Relaxed point defects in FeS2 (Pnnm)

Each is one defect in a periodic cell, named by the atoms that it adds and removes. Nearby atoms may have rearranged, and its site needn't be the most stable one. Unless it was free, the lattice is the bulk crystal's, which may come from another functional.

One interstitial H atom (Fe20HS40, charge +1), loosely relaxed in HSE06:
61
Lattice="4.4306 5.4008 -6.7589 4.4306 -5.4008 -6.7589 -8.8612 5.4008 -3.3794" pbc="T T T"
S 1.36 4.767 -15.215
S 0.838 2.071 -13.516
S 5.262 2.068 -13.52
S -0.853 3.324 -13.518
S 3.577 3.326 -13.52
Fe -0.007 5.399 -13.519
S 5.785 -0.638 -11.834
S 3.055 0.627 -11.828
S 7.47 0.613 -11.83
Fe -2.21 2.703 -11.817
Fe 2.208 2.698 -11.83
S -3.062 4.776 -11.835
S 1.365 4.77 -11.83
S -1.374 6.027 -11.825
Fe -2.22 8.097 -11.834
S -3.673 2.034 -10.229
Fe -0.005 -0.002 -10.141
Fe 4.425 -0.004 -10.143
S 0.844 2.065 -10.136
S 5.27 2.068 -10.142
S -0.839 3.329 -10.138
S 3.581 3.324 -10.146
Fe -0.006 5.398 -10.139
S -3.591 7.47 -10.142
H -3.641 2.217 -8.754
Fe 2.199 -2.704 -8.456
S 1.361 -0.629 -8.456
S 3.055 0.625 -8.454
Fe 2.212 2.695 -8.451
S 1.359 4.762 -8.455
Fe -2.22 8.098 -8.453
S -1.371 0.619 -8.449
Fe -2.188 2.714 -8.426
S -3.058 4.786 -8.445
S -1.37 6.032 -8.449
S 3.528 -2.044 -6.781
Fe -0.007 -0.004 -6.76
Fe 4.423 -0.008 -6.764
S 0.843 2.062 -6.763
S -5.285 3.334 -6.764
S -0.841 3.327 -6.751
S 3.578 3.32 -6.765
Fe -4.437 5.4 -6.758
Fe -0.008 5.396 -6.764
Fe 4.415 5.391 -6.778
S -3.593 2.067 -6.724
Fe 2.211 -2.707 -5.078
S 1.363 -0.632 -5.074
S -1.375 0.623 -5.068
S 3.054 0.624 -5.068
Fe -2.212 2.701 -5.065
Fe 2.212 2.697 -5.069
S -7.498 4.764 -5.084
S -3.063 4.773 -5.07
S -5.803 6.023 -5.066
Fe -0.005 -0.006 -3.385
S -3.594 2.069 -3.383
S 0.835 2.066 -3.38
S -5.281 3.328 -3.385
S -0.852 3.328 -3.378
S -1.39 0.615 -1.705

One interstitial H atom (Fe20HS40, atomic moments summing to 1 μB), loosely relaxed in HSE06:
61
Lattice="4.4306 5.4008 -6.7589 4.4306 -5.4008 -6.7589 -8.8612 5.4008 -3.3794" pbc="T T T"
S 1.359 4.758 -15.218
S 0.846 2.058 -13.524
S 5.274 2.071 -13.522
S -0.84 3.319 -13.541
S 3.584 3.327 -13.528
Fe -0.002 5.389 -13.51
Fe -2.211 2.697 -11.874
S 5.806 -0.633 -11.841
S 3.064 0.623 -11.831
S 7.495 0.621 -11.829
Fe 2.222 2.69 -11.839
S -3.061 4.766 -11.846
S 1.371 4.761 -11.83
S -1.376 6.024 -11.827
Fe -2.232 8.097 -11.825
S -3.619 2.046 -10.276
S 0.846 2.074 -10.159
S -0.828 3.334 -10.186
S 3.585 3.322 -10.153
Fe -0.009 0.006 -10.146
Fe 4.435 -0.003 -10.148
S 5.276 2.067 -10.144
Fe 0.002 5.4 -10.149
S -3.593 7.458 -10.14
Fe 2.198 -2.701 -8.458
S 1.357 -0.628 -8.461
S -1.399 0.626 -8.454
S 3.054 0.623 -8.461
H -3.762 2.425 -8.485
Fe -2.333 2.664 -8.452
Fe 2.213 2.694 -8.462
S -3.077 4.761 -8.455
S 1.363 4.762 -8.461
S -1.377 6.011 -8.452
Fe -2.221 8.088 -8.454
S 3.558 -2.075 -6.807
Fe -0.008 0.002 -6.766
Fe 4.423 -0.014 -6.774
S 0.853 2.071 -6.758
S 3.582 3.317 -6.773
Fe -4.439 5.388 -6.759
Fe 0.008 5.402 -6.759
Fe 4.42 5.387 -6.783
S -5.296 3.324 -6.724
S -0.815 3.334 -6.722
S -3.608 2.049 -6.643
Fe 2.23 -2.708 -5.075
S 1.37 -0.636 -5.082
S -1.373 0.623 -5.069
S 3.06 0.618 -5.077
Fe 2.222 2.69 -5.085
S -7.501 4.763 -5.085
S -3.06 4.77 -5.069
S -5.808 6.023 -5.08
Fe -2.208 2.7 -5.038
Fe -0.004 -0.007 -3.392
S -3.596 2.071 -3.376
S 0.846 2.064 -3.402
S -5.285 3.331 -3.383
S -0.841 3.328 -3.375
S -1.384 0.619 -1.703

One interstitial H atom (Fe20HS40, charge -1), loosely relaxed in HSE06:
61
Lattice="4.4306 5.4008 -6.7589 4.4306 -5.4008 -6.7589 -8.8612 5.4008 -3.3794" pbc="T T T"
S 1.378 4.748 -15.181
S -0.836 3.33 -13.55
S 0.85 2.059 -13.531
S 5.271 2.069 -13.516
S 3.582 3.313 -13.517
Fe 0.003 5.395 -13.521
Fe -2.178 2.704 -11.887
S 5.807 -0.629 -11.828
S 3.061 0.619 -11.828
S 7.502 0.632 -11.847
Fe 2.215 2.689 -11.831
S -3.077 4.75 -11.823
S 1.366 4.761 -11.832
S -1.38 6.013 -11.83
Fe -2.213 8.089 -11.836
Fe 0.009 -0.002 -10.143
Fe 4.423 -0.009 -10.137
H -2.297 1.009 -10.144
S -3.347 1.891 -10.141
S 0.851 2.067 -10.141
S 5.272 2.056 -10.134
S -0.834 3.324 -10.144
S 3.581 3.321 -10.136
Fe 0.003 5.393 -10.143
S -3.584 7.466 -10.144
Fe 2.181 -2.695 -8.459
S 1.357 -0.638 -8.452
S 3.05 0.624 -8.45
Fe 2.21 2.69 -8.453
S -3.068 4.749 -8.477
S -1.374 6.012 -8.453
Fe -2.212 8.089 -8.451
S -1.333 0.611 -8.385
Fe -2.176 2.704 -8.401
S 1.374 4.77 -8.449
S 3.498 -2.026 -6.763
Fe 4.404 0.022 -6.768
S -3.58 2.065 -6.759
S 0.847 2.061 -6.752
S -5.276 3.315 -6.776
S 3.576 3.314 -6.765
Fe -4.425 5.379 -6.786
Fe 0.001 5.397 -6.756
Fe 4.417 5.353 -6.761
Fe 0 -0.021 -6.742
S -0.835 3.331 -6.736
Fe 2.185 -2.696 -5.062
S 1.359 -0.638 -5.059
S -1.375 0.62 -5.059
S 3.055 0.623 -5.077
Fe -2.217 2.694 -5.064
Fe 2.212 2.691 -5.077
S -7.486 4.749 -5.11
S -3.061 4.761 -5.081
S -5.762 6.011 -5.143
Fe -0.005 -0.002 -3.381
S -3.592 2.063 -3.384
S 0.843 2.07 -3.384
S -5.281 3.325 -3.389
S -0.855 3.325 -3.373
S -1.364 0.633 -1.669
